Relaxed structures from a DFT study of these cases:
- an O vacancy with added S near the interface of amorphous Al2O3 on amorphous InGaZnO4
- an O vacancy near the interface of amorphous Al2O3 on amorphous InGaZnO4

They can include metastable forms and reference structures, such as a clean host or a free molecule. Learned potentials proposed many of the starting structures, and made any amorphous part.

A periodic cell (Al52Ga20In20O157SZn20, charge +4), relaxed in r2SCAN:
270
Lattice="11 0 0 0 11 0 0 0 25.6374" pbc="T T T"
O 7.686 9.433 0.271
O 0.372 9.99 0.342
In 2.346 3.777 0.428
Ga 8.355 4.008 0.37
Ga 5.179 4.627 0.567
Zn 6.956 0.147 0.675
Zn 3.677 0.395 0.739
In 3.493 7.406 0.886
O 5.808 2.929 1.071
In 0.006 6.184 1.104
O 1.418 7.742 1.054
In 9.515 9.122 1.149
O 3.615 5.339 1.198
O 8.999 5.514 1.215
O 3.095 2.135 1.58
O 8.953 2.762 1.551
Zn 10.845 2.966 1.636
O 0.406 1.11 1.739
O 3.51 9.485 1.706
Zn 1.609 9.592 1.879
O 5.577 0.228 2.08
S 5.921 7.114 2.133
O 0.875 4.493 2.166
O 6.077 5.503 2.253
Ga 5.79 1.968 2.571
O 9.911 7.598 2.589
O 8.923 10.555 2.615
Ga 10.514 0.338 3.124
Zn 8.702 6.071 3.125
Ga 2.901 2.024 3.386
Zn 8.795 2.924 3.475
O 5.117 7.478 3.47
O 0.592 9.785 3.528
In 4.519 9.967 3.514
O 1.405 6.766 3.66
O 7.158 1.966 3.775
O 4.654 2.687 3.846
Zn 5.107 4.725 3.94
Ga 1.428 4.874 3.92
O 3.025 0.336 4.046
Ga 0.067 7.99 3.98
O 9.341 4.567 4.24
O 1.675 2.97 4.308
O 10.001 1.52 4.422
In 7.889 0.116 4.515
O 3.312 5.104 4.505
Zn 3.191 7.012 4.46
O 6.256 9.797 4.596
O 8.058 6.91 4.971
O 3.298 8.805 5.042
Zn 1.847 10.155 5.032
O 6.299 4.242 5.376
In 6.349 7.933 5.4
Ga 5.804 2.43 5.496
Zn 0.098 2.815 5.59
O 0.888 4.827 5.795
O 10.914 8.023 5.767
O 9.127 10.139 5.851
In 8.325 4.976 5.98
O 6.937 1.161 6.194
In 2.811 3.889 6.279
O 4.934 6.745 6.284
O 4.211 2.224 6.521
O 1.107 10.635 6.748
Zn 0.41 6.39 6.752
In 9.033 8.238 6.762
Zn 2.812 0.854 7.12
O 1.492 2.432 7.122
O 9.752 2.577 7.096
In 3.799 8.252 7.11
In 10.062 0.46 7.159
O 9.509 6.214 7.383
O 4.245 10.321 7.365
Zn 5.622 5.318 7.503
O 6.986 8.665 7.474
O 1.848 7.54 7.646
In 6.421 10.835 7.719
O 7.409 4.439 7.774
O 3.955 4.41 7.944
Ga 0.951 9.165 7.877
O 8.407 0.306 8.482
In 8.027 2.531 8.5
O 10.224 8.91 8.467
Ga 4.38 2.684 8.565
O 6.024 1.862 8.695
In 0.257 3.076 8.754
Zn 8.548 5.507 9.033
O 3.343 1.105 9.113
O 10.919 0.978 9.214
O 4.227 8.29 9.176
O 5.91 6.068 9.335
Ga 3.938 10.186 9.319
O 1.992 9.684 9.36
O 9.453 3.837 9.608
In 6.339 8.129 9.628
Zn 2.235 7.591 9.709
O 5.806 10.328 9.793
Zn 1.606 0.489 9.993
O 1.673 3.881 9.992
O 8.29 7.129 10.131
Ga 9.99 7.929 10.081
O 4.49 3.407 10.387
Ga 4.693 5.261 10.444
O 0.452 6.899 10.351
In 9.344 0.226 10.46
Zn 6.042 1.319 10.602
O 7.931 1.778 10.628
O 3.173 6.356 10.824
Ga 2.84 2.981 11.196
O 9.74 9.357 11.234
O 2.104 1.36 11.593
In 1.187 5.309 11.597
In 9.137 3.077 11.686
O 3.401 9.378 11.794
Zn 7.456 6.39 11.984
Ga 4.221 7.507 11.998
O 5.898 8.454 11.989
O 5.397 5.913 12.088
O 10.073 1.006 12.348
O 5.165 1.205 12.27
O 10.991 3.603 12.263
O 8.091 4.677 12.422
Zn 4.994 10.311 12.458
O 2.77 4.153 12.585
Ga 0.848 1.228 12.904
Ga 9.784 8.937 13.032
O 8.279 7.787 13.214
O 0.524 8.288 13.331
Ga 2.261 9.141 13.278
Zn 4.291 4.837 13.463
O 3.197 7.388 13.489
O 0.479 5.618 13.565
Ga 5.926 2.012 13.708
O 7.795 2.201 13.697
Ga 6.666 8.453 13.806
O 1.458 10.754 13.842
O 5.846 3.815 14.007
Al 7.69 4.098 14.046
Al 0.015 3.986 14.059
O 6.231 10.21 14.092
O 0.618 2.286 14.36
O 9.476 10.055 14.448
Al 0.597 6.995 14.561
In 9.341 1.181 14.746
O 9.366 3.828 14.817
O 7.383 5.599 15.037
O 3.018 9.25 15.108
O 5.662 7.618 15.221
O 4.043 5.69 15.328
Al 3.549 7.513 15.305
O 5.317 1.47 15.422
O 10.135 7.311 15.474
Al 1.823 10.449 15.605
O 1.886 6.766 15.694
Al 6.197 10.957 15.7
O 2.997 3.374 15.814
Al 5.739 5.707 15.821
O 0.622 4.25 15.895
Al 9.731 9.045 15.891
Al 8.608 6.54 15.956
Al 1.318 2.497 16.074
Al 2.354 5.036 16.053
O 7.873 0.348 16.175
O 2.176 0.985 16.302
O 8.113 8.301 16.259
Al 4.522 2.752 16.444
O 0.331 9.694 16.36
O 10.458 1.938 16.57
Al 9.783 3.672 16.64
O 5.661 4.115 16.804
O 5.478 9.778 16.793
Al 6.453 8.233 16.894
O 8.935 5.252 17.143
O 8.057 2.918 17.194
O 3.847 7.668 17.245
O 6.599 6.403 17.353
Al 7.247 4.433 17.564
Al 7.962 1.246 17.692
O 2.591 10.151 17.731
O 2.3 5.233 17.829
Al 4.073 9.327 17.753
O 4.207 1.906 18.008
O 1.498 2.608 18.033
Al 0.841 9.563 18.076
Al 2.512 1.045 18.156
Al 2.628 6.88 18.301
O 6.535 0.623 18.533
O 10.353 3.687 18.46
Al 10.826 1.883 18.599
O 1.217 7.889 18.557
O 6.726 8.521 18.66
O 10.149 9.155 18.748
O 0.704 0.22 18.768
O 9.264 0.982 18.817
Al 1.19 4.255 18.848
Al 7.206 6.823 19.104
O 7.443 4.801 19.292
Al 9.409 5.044 19.292
O 8.96 6.826 19.288
Al 5.322 1.662 19.356
Al 10.624 7.516 19.457
O 4.471 9.396 19.531
O 0.22 5.698 19.588
Al 6.337 10.02 19.649
Al 9.531 10.487 19.707
O 3.474 6.713 19.843
O 2.865 0.869 20.007
O 0.413 2.026 20.369
O 2.152 4.084 20.39
O 5.99 6.463 20.362
O 7.966 10.256 20.4
O 6.047 2.89 20.47
Al 1.113 0.309 20.571
Al 4.796 7.795 20.617
O 5.423 0.463 20.703
Al 6.196 4.72 20.797
Al 3.678 10.513 20.837
O 2.015 9.665 20.883
O 9.524 4.663 21.005
Al 2.989 5.507 21.048
O 10.86 7.612 21.232
O 10.451 10.579 21.185
O 6.101 8.893 21.296
Al 1.428 2.864 21.513
Al 0.013 5.692 21.585
Al 6.591 1.67 21.803
O 4.472 4.762 21.768
Al 1.555 8.164 21.806
Al 7.519 9.644 21.941
O 1.738 6.298 22.017
O 3.687 8.002 22.029
O 8.254 2.312 22.327
O 1.212 0.755 22.411
Al 8.776 4.111 22.445
O 7.142 4.893 22.385
O 0.459 3.907 22.523
O 2.849 2.568 22.662
O 3.854 10.836 22.669
O 6.894 0.079 22.827
Al 10.935 10.598 22.849
Al 4.257 3.514 22.99
O 5.635 2.418 23.124
O 9.956 5.755 23.187
O 8.495 8.835 23.167
Al 2.649 0.931 23.341
O 0.767 9.068 23.303
Al 5.331 10.701 23.588
Al 9.38 7.294 23.732
Al 4.231 7.83 23.652
Al 8.794 1.74 23.936
Al 6.591 5.699 23.852
O 5.57 9.007 24.095
O 10.155 0.586 24.176
Al 0.043 4.133 24.18
O 5.034 6.372 24.227
O 9.274 3.545 24.278
O 7.729 6.9 24.423
Al 7.226 8.575 24.496
O 2.863 8.183 24.689
O 4.214 3.588 24.803
Al 5.835 2.33 24.941
O 2.221 0.568 24.987
Al 1.047 8.526 24.996
O 5.119 0.648 25.057
O 7.519 1.637 25.128
O 6.75 4.444 25.11
O 1.013 5.222 25.154
O 10.318 7.75 25.172
O 0.583 2.694 25.296
Al 0.538 0.833 25.559

A periodic cell (Al52Ga20In20O157SZn20, charge +3, net moment 1 μB), relaxed in r2SCAN:
270
Lattice="11 0 0 0 11 0 0 0 25.6374" pbc="T T T"
O 7.722 9.453 0.273
O 0.371 9.984 0.335
In 2.357 3.779 0.432
Ga 8.359 4.032 0.374
Ga 5.184 4.631 0.548
Zn 3.677 0.372 0.734
In 3.506 7.422 0.903
Zn 7.373 0.228 1.013
O 5.811 2.931 1.055
In 0.033 6.18 1.111
O 1.423 7.752 1.054
In 9.545 9.074 1.111
O 3.625 5.349 1.199
O 9.026 5.519 1.218
O 8.934 2.754 1.539
O 3.099 2.124 1.578
Zn 10.833 2.971 1.639
O 0.39 1.113 1.728
O 3.499 9.505 1.7
Zn 1.598 9.602 1.893
O 5.63 0.225 2.043
S 5.956 7.113 2.127
O 0.886 4.484 2.156
O 6.082 5.497 2.249
O 8.835 10.647 2.475
Ga 5.721 1.967 2.555
O 9.901 7.611 2.587
Ga 10.457 0.351 3.087
Zn 8.683 6.088 3.122
Ga 2.862 2.027 3.383
Zn 8.747 2.95 3.467
O 5.131 7.495 3.451
O 0.524 9.803 3.512
In 4.532 9.989 3.497
O 1.376 6.765 3.648
O 7.107 1.987 3.764
O 4.613 2.703 3.841
Zn 5.085 4.743 3.925
Ga 1.402 4.873 3.926
O 3.005 0.335 4.026
Ga 0.046 7.993 3.991
O 9.345 4.572 4.227
O 1.622 2.963 4.295
O 9.93 1.514 4.391
Zn 3.175 7.019 4.435
O 3.286 5.108 4.5
In 7.875 0.171 4.557
O 6.255 9.831 4.607
O 8.065 6.92 4.954
O 3.279 8.812 5.015
Zn 1.823 10.159 5.012
O 6.282 4.266 5.361
In 6.353 7.947 5.389
Ga 5.787 2.458 5.486
Zn 0.07 2.811 5.585
O 0.872 4.832 5.8
O 10.918 8.037 5.78
O 9.125 10.146 5.839
In 8.316 4.991 5.966
O 6.935 1.214 6.222
In 2.797 3.914 6.295
O 4.931 6.752 6.267
O 4.2 2.247 6.519
O 1.106 10.641 6.745
Zn 0.4 6.393 6.764
In 9.021 8.246 6.764
Zn 2.803 0.864 7.106
O 1.484 2.443 7.119
O 9.747 2.567 7.09
In 3.792 8.263 7.085
In 10.062 0.449 7.179
O 9.499 6.222 7.384
O 4.239 10.336 7.358
Zn 5.616 5.332 7.487
O 6.977 8.683 7.487
O 1.846 7.535 7.651
In 6.406 10.846 7.724
O 7.398 4.439 7.76
Ga 0.951 9.163 7.866
O 3.951 4.426 7.962
O 8.395 0.306 8.492
In 8.013 2.53 8.478
O 10.223 8.919 8.469
Ga 4.369 2.691 8.564
O 6.011 1.869 8.705
In 0.247 3.086 8.746
Zn 8.527 5.513 9.02
O 3.325 1.12 9.106
O 10.901 0.994 9.24
O 4.221 8.295 9.162
O 5.915 6.067 9.333
Ga 3.925 10.194 9.304
O 1.987 9.691 9.358
O 9.438 3.842 9.598
In 6.335 8.137 9.606
Zn 2.24 7.593 9.7
O 5.775 10.346 9.817
Zn 1.597 0.496 9.986
O 1.667 3.88 9.997
O 8.29 7.127 10.14
Ga 9.989 7.931 10.077
O 4.485 3.406 10.396
Ga 4.689 5.261 10.43
O 0.456 6.909 10.362
In 9.329 0.229 10.477
Zn 6.027 1.334 10.607
O 7.922 1.783 10.639
O 3.172 6.356 10.823
Ga 2.833 2.978 11.198
O 9.745 9.358 11.242
O 2.098 1.354 11.596
In 1.187 5.312 11.592
In 9.133 3.098 11.663
O 3.394 9.365 11.807
Zn 7.452 6.39 11.965
Ga 4.218 7.504 11.997
O 5.893 8.452 12
O 5.393 5.909 12.083
O 5.151 1.207 12.281
O 10.982 3.608 12.258
O 10.061 1.008 12.392
O 8.081 4.678 12.43
Zn 5.004 10.307 12.428
O 2.762 4.149 12.59
Ga 0.851 1.217 12.912
Ga 9.783 8.921 13.033
O 8.278 7.776 13.222
O 0.526 8.28 13.343
Ga 2.263 9.132 13.287
Zn 4.288 4.842 13.453
O 3.2 7.373 13.498
O 0.488 5.612 13.569
Ga 5.91 2.015 13.715
O 7.775 2.201 13.712
Ga 6.662 8.447 13.802
O 1.457 10.744 13.856
O 5.836 3.82 14.023
Al 7.689 4.088 14.049
Al 0.023 3.979 14.053
O 6.234 10.206 14.093
O 0.659 2.3 14.353
O 9.478 10.039 14.45
Al 0.603 6.986 14.567
In 9.335 1.169 14.72
O 9.373 3.816 14.811
O 7.389 5.584 15.049
O 3.019 9.238 15.117
O 5.668 7.607 15.226
O 4.044 5.681 15.338
Al 3.552 7.501 15.31
O 5.316 1.463 15.432
O 10.14 7.299 15.479
Al 1.826 10.437 15.616
O 1.888 6.758 15.705
Al 6.201 10.95 15.698
O 3.003 3.368 15.825
Al 5.743 5.693 15.821
O 0.624 4.245 15.901
Al 9.737 9.034 15.89
Al 8.614 6.531 15.96
Al 1.325 2.49 16.07
Al 2.355 5.028 16.061
O 7.878 0.341 16.17
O 2.183 0.977 16.305
O 8.122 8.291 16.267
O 0.332 9.682 16.37
Al 4.528 2.747 16.451
O 10.464 1.927 16.557
Al 9.794 3.663 16.633
O 5.666 4.107 16.814
O 5.483 9.77 16.793
Al 6.46 8.224 16.894
O 8.944 5.243 17.145
O 8.065 2.912 17.192
O 3.851 7.657 17.25
O 6.606 6.395 17.356
Al 7.257 4.427 17.564
Al 7.973 1.238 17.685
O 2.594 10.14 17.731
O 2.304 5.221 17.838
Al 4.077 9.318 17.751
O 4.215 1.9 18.013
O 1.504 2.599 18.033
Al 0.844 9.553 18.087
Al 2.518 1.038 18.157
Al 2.631 6.87 18.305
O 6.546 0.618 18.527
O 10.36 3.677 18.457
Al 10.834 1.876 18.598
O 1.219 7.876 18.559
O 6.737 8.515 18.659
O 0.71 0.214 18.765
O 9.272 0.974 18.815
O 10.158 9.148 18.769
Al 1.196 4.241 18.859
Al 7.213 6.816 19.105
O 7.451 4.794 19.293
Al 9.415 5.03 19.295
O 8.966 6.815 19.294
Al 5.337 1.657 19.356
Al 10.63 7.506 19.469
O 4.476 9.384 19.527
O 0.226 5.687 19.595
Al 6.343 10.014 19.65
Al 9.538 10.486 19.719
O 3.478 6.701 19.845
O 2.869 0.859 20
O 0.424 2.024 20.366
O 2.156 4.07 20.4
O 5.994 6.456 20.358
O 7.971 10.257 20.406
O 6.059 2.883 20.473
Al 1.124 0.306 20.567
Al 4.8 7.786 20.617
O 5.426 0.456 20.693
Al 6.202 4.715 20.804
Al 3.681 10.502 20.829
O 2.014 9.653 20.865
O 9.537 4.631 21.002
Al 2.995 5.495 21.052
O 10.864 7.602 21.244
O 10.464 10.589 21.191
O 6.107 8.884 21.288
Al 1.442 2.839 21.531
Al 0.02 5.672 21.591
Al 6.595 1.675 21.817
O 4.482 4.755 21.762
Al 1.564 8.159 21.808
Al 7.513 9.648 21.946
O 1.743 6.288 22.017
O 3.688 7.995 22.027
O 8.262 2.304 22.34
O 1.242 0.77 22.403
O 7.157 4.901 22.382
O 0.471 3.894 22.534
Al 8.786 4.109 22.455
O 3.854 10.804 22.645
O 2.883 2.559 22.666
O 6.876 0.08 22.825
Al 10.961 10.613 22.852
Al 4.278 3.523 23.009
O 5.678 2.458 23.141
O 9.934 5.742 23.171
O 8.504 8.848 23.162
O 0.794 9.082 23.296
Al 2.687 0.92 23.355
Al 4.242 7.825 23.65
Al 5.319 10.691 23.599
Al 9.382 7.295 23.713
Al 6.611 5.712 23.851
Al 8.783 1.728 23.954
O 5.578 9.002 24.097
O 10.161 0.59 24.171
Al 0.052 4.105 24.193
O 5.042 6.363 24.198
O 9.274 3.533 24.289
O 7.737 6.924 24.42
Al 7.24 8.605 24.51
O 2.876 8.174 24.688
O 4.203 3.615 24.806
O 2.195 0.544 24.977
O 4.967 0.702 24.968
Al 5.834 2.26 24.963
Al 1.068 8.529 24.989
O 6.772 4.481 25.122
O 1.014 5.215 25.147
O 10.351 7.732 25.137
O 7.516 1.565 25.155
O 0.586 2.689 25.302
Al 0.533 0.83 25.555

A periodic cell (Al52Ga20In20O157SZn20, charge +3, net moment 1 μB), relaxed in r2SCAN:
270
Lattice="11 0 0 0 11 0 0 0 25.6374" pbc="T T T"
O 7.596 9.381 0.045
Ga 8.4 3.682 0.23
O 0.176 9.925 0.201
In 2.575 3.951 0.479
Zn 3.439 0.543 0.689
Zn 6.45 10.692 0.832
O 8.974 5.261 1.096
O 3.914 5.512 1.148
In 10.908 6.096 1.082
In 3.327 7.529 1.052
O 1.273 7.743 1.104
In 9.357 9.012 1.062
O 5.738 3.121 1.24
Ga 5.692 5.02 1.216
O 9.138 2.609 1.581
Zn 0.038 2.85 1.634
O 0.389 0.9 1.726
O 3.025 2.215 1.655
S 6.111 8.209 1.661
O 3.27 9.786 1.655
Zn 1.376 9.787 1.802
O 0.972 4.465 2.129
O 5.699 0.244 2.501
O 9.667 7.456 2.537
O 8.756 10.469 2.513
Ga 5.869 2.06 2.666
O 4.737 7.726 2.713
O 6.409 5.459 2.904
Zn 8.497 5.749 2.958
Ga 10.315 0.259 3.081
Ga 2.859 2.022 3.467
Zn 8.906 2.842 3.476
O 0.383 9.698 3.493
In 4.273 9.931 3.529
O 1.17 6.722 3.67
O 7.26 1.984 3.821
O 4.628 2.644 3.935
Ga 1.342 4.86 3.924
Ga 10.784 7.926 3.941
Zn 5.082 4.646 4.118
O 2.877 0.362 4.199
In 7.397 10.833 4.211
O 9.41 4.502 4.264
O 1.638 3.015 4.368
In 6.169 7.319 4.45
O 10.133 1.425 4.489
O 3.256 5.144 4.488
Zn 2.905 7 4.502
O 5.961 9.354 4.611
O 3.068 8.773 4.986
Zn 1.597 10.11 5.005
O 8.014 6.81 5.106
Ga 5.664 2.362 5.596
Zn 0.107 2.973 5.648
O 6.229 4.138 5.617
O 8.791 10.028 5.558
O 10.712 8.084 5.744
O 6.55 0.837 5.947
O 0.895 4.939 5.854
In 8.41 4.88 6.042
O 4.974 6.741 6.082
In 2.767 4.026 6.382
In 9.795 0.566 6.496
O 4.071 2.293 6.602
In 8.767 8.204 6.681
O 0.875 10.733 6.705
Zn 0.349 6.532 6.762
In 3.942 8.313 6.936
O 9.649 2.696 6.975
Zn 2.661 0.913 7.105
O 1.43 2.553 7.2
O 4.119 10.381 7.297
Zn 5.671 5.338 7.399
O 9.506 6.246 7.449
O 1.815 7.711 7.558
In 6.367 10.776 7.677
O 7.037 8.754 7.786
O 7.456 4.452 7.853
Ga 0.839 9.295 7.894
O 3.981 4.49 8.016
O 8.436 0.417 8.131
In 8.055 2.541 8.524
O 6.043 1.877 8.623
Ga 4.369 2.696 8.565
O 10.126 9.008 8.578
In 0.219 3.059 8.839
O 4.205 8.318 9.049
O 3.298 1.153 9.11
Zn 8.581 5.495 9.084
Ga 3.864 10.214 9.216
O 5.918 6.11 9.255
O 10.941 1.076 9.447
O 1.947 9.752 9.357
Zn 2.292 7.612 9.555
O 9.411 3.748 9.712
In 6.32 8.134 9.668
O 5.694 10.378 9.777
In 9.351 10.916 9.978
Zn 1.625 0.517 10.109
O 1.619 3.896 10.117
Ga 10.012 7.897 10.132
O 8.342 7.066 10.235
Ga 4.716 5.277 10.341
O 0.528 6.934 10.347
O 4.509 3.419 10.383
Zn 6.058 1.234 10.53
O 8.011 1.447 10.572
O 3.221 6.404 10.758
Ga 2.881 3.012 11.231
O 9.786 9.373 11.285
In 1.326 5.434 11.62
O 2.155 1.406 11.689
In 9.047 2.779 11.763
O 3.408 9.359 11.806
O 5.465 5.923 12.006
Zn 7.546 6.312 11.985
Ga 4.26 7.52 11.959
O 5.926 8.486 11.95
O 5.193 1.225 12.223
O 10.815 3.738 12.348
O 8.197 4.583 12.425
Zn 5.004 10.327 12.412
O 2.835 4.242 12.578
O 10.15 1.117 12.714
Ga 0.973 1.209 13.061
Ga 9.807 8.948 13.096
O 8.319 7.767 13.216
Ga 2.305 9.095 13.296
Zn 4.379 4.914 13.436
O 0.554 8.271 13.381
O 3.268 7.331 13.47
O 0.492 5.626 13.576
Ga 5.934 2.039 13.656
O 7.806 2.188 13.687
Ga 6.712 8.45 13.778
O 1.544 10.716 13.904
O 5.904 3.844 13.983
Al 7.755 4.09 14.073
O 6.257 10.204 14.054
Al 0.057 4.033 14.197
O 0.984 2.525 14.288
Al 0.627 6.992 14.623
O 9.511 9.956 14.59
In 9.312 1.077 14.779
O 9.405 3.792 14.885
O 7.475 5.608 15.042
O 3.158 9.233 15.067
O 5.746 7.626 15.223
O 5.331 1.471 15.348
O 4.148 5.708 15.333
Al 3.662 7.513 15.299
O 10.211 7.245 15.617
Al 1.99 10.425 15.645
O 1.983 6.772 15.676
Al 6.18 10.944 15.657
O 3.082 3.413 15.802
Al 5.841 5.724 15.837
O 0.685 4.294 15.997
Al 1.423 2.533 16.055
Al 2.478 5.065 16.061
Al 8.648 6.508 16.07
Al 9.846 8.991 16.079
O 7.82 0.341 16.206
O 2.253 1.007 16.273
O 0.503 9.657 16.343
O 10.537 1.89 16.448
Al 4.608 2.78 16.386
O 8.192 8.268 16.357
Al 9.761 3.553 16.701
O 5.751 4.121 16.761
O 5.542 9.773 16.801
Al 6.523 8.24 16.936
O 8.923 5.152 17.217
O 8.058 2.825 17.268
O 3.959 7.67 17.285
O 6.654 6.408 17.381
Al 7.261 4.347 17.648
O 2.743 10.174 17.664
Al 7.891 1.161 17.77
O 2.51 5.225 17.83
Al 4.197 9.315 17.84
O 4.293 1.954 17.899
O 1.543 2.595 18.026
Al 2.638 1.067 18.108
Al 0.998 9.582 18.054
Al 2.748 6.877 18.34
O 10.328 3.518 18.491
O 10.182 9.093 18.49
Al 10.895 1.791 18.625
O 1.383 7.951 18.56
O 6.474 0.576 18.659
O 9.33 0.814 18.724
Al 1.191 4.303 18.664
O 6.733 8.517 18.724
O 0.884 0.204 18.808
O 0.146 5.733 18.965
Al 9.462 5.047 19.223
Al 7.212 6.807 19.16
O 8.952 6.841 19.31
Al 10.7 7.444 19.258
Al 5.09 1.554 19.449
O 7.441 4.763 19.362
O 4.549 9.376 19.64
Al 9.478 10.293 19.606
Al 6.379 10.002 19.777
O 3.343 0.915 19.863
O 3.493 6.729 19.942
O 1.979 4.215 20.338
O 0.467 1.923 20.42
O 5.977 6.436 20.409
O 5.895 2.878 20.473
O 7.993 10.2 20.478
Al 0.969 0.196 20.692
Al 4.848 7.802 20.731
Al 6.162 4.683 20.829
O 5.582 0.393 20.897
O 2.089 9.757 20.863
Al 3.75 10.521 20.925
O 9.721 4.702 20.952
O 0.08 7.511 20.986
O 10.445 10.356 21.033
Al 2.965 5.496 21.094
Al 1.317 2.998 21.459
O 6.191 8.834 21.485
Al 6.599 1.727 21.729
O 4.402 4.678 21.832
Al 0.038 5.788 21.767
Al 1.632 8.167 21.757
O 3.635 8.143 22.042
O 1.794 6.3 22.127
Al 7.611 9.658 22.107
O 8.207 2.416 22.212
Al 8.851 4.231 22.437
O 7.109 4.871 22.413
O 0.96 0.472 22.509
O 2.679 2.434 22.517
O 0.478 4.005 22.596
O 3.825 10.923 22.738
Al 10.579 10.251 22.826
Al 4.136 3.305 22.934
O 7.145 0.204 23.017
O 9.802 5.966 23.047
O 9.055 9.088 22.95
O 5.495 2.137 23.128
O 0.727 8.863 23.25
Al 2.419 0.824 23.298
Al 5.375 0.114 23.637
Al 9.317 7.482 23.705
Al 4.124 8.187 23.688
Al 8.494 1.526 23.759
Al 6.571 5.774 23.844
O 9.938 0.532 24.124
O 9.342 3.638 24.172
O 5.227 6.889 24.248
O 7.655 7.134 24.174
O 5.386 9.382 24.168
Al 0.12 3.93 24.283
O 4.121 3.47 24.698
O 2.78 8.22 24.784
Al 6.47 8.203 24.919
O 2.085 0.499 24.959
Al 0.954 8.453 24.991
O 7.466 2.125 25.078
Al 5.707 2.573 25.109
O 6.654 4.686 25.247
O 1.048 5.143 25.171
O 10.243 7.649 25.207
O 5.181 0.788 25.322
O 0.579 2.572 25.322
Al 0.348 0.75 25.449
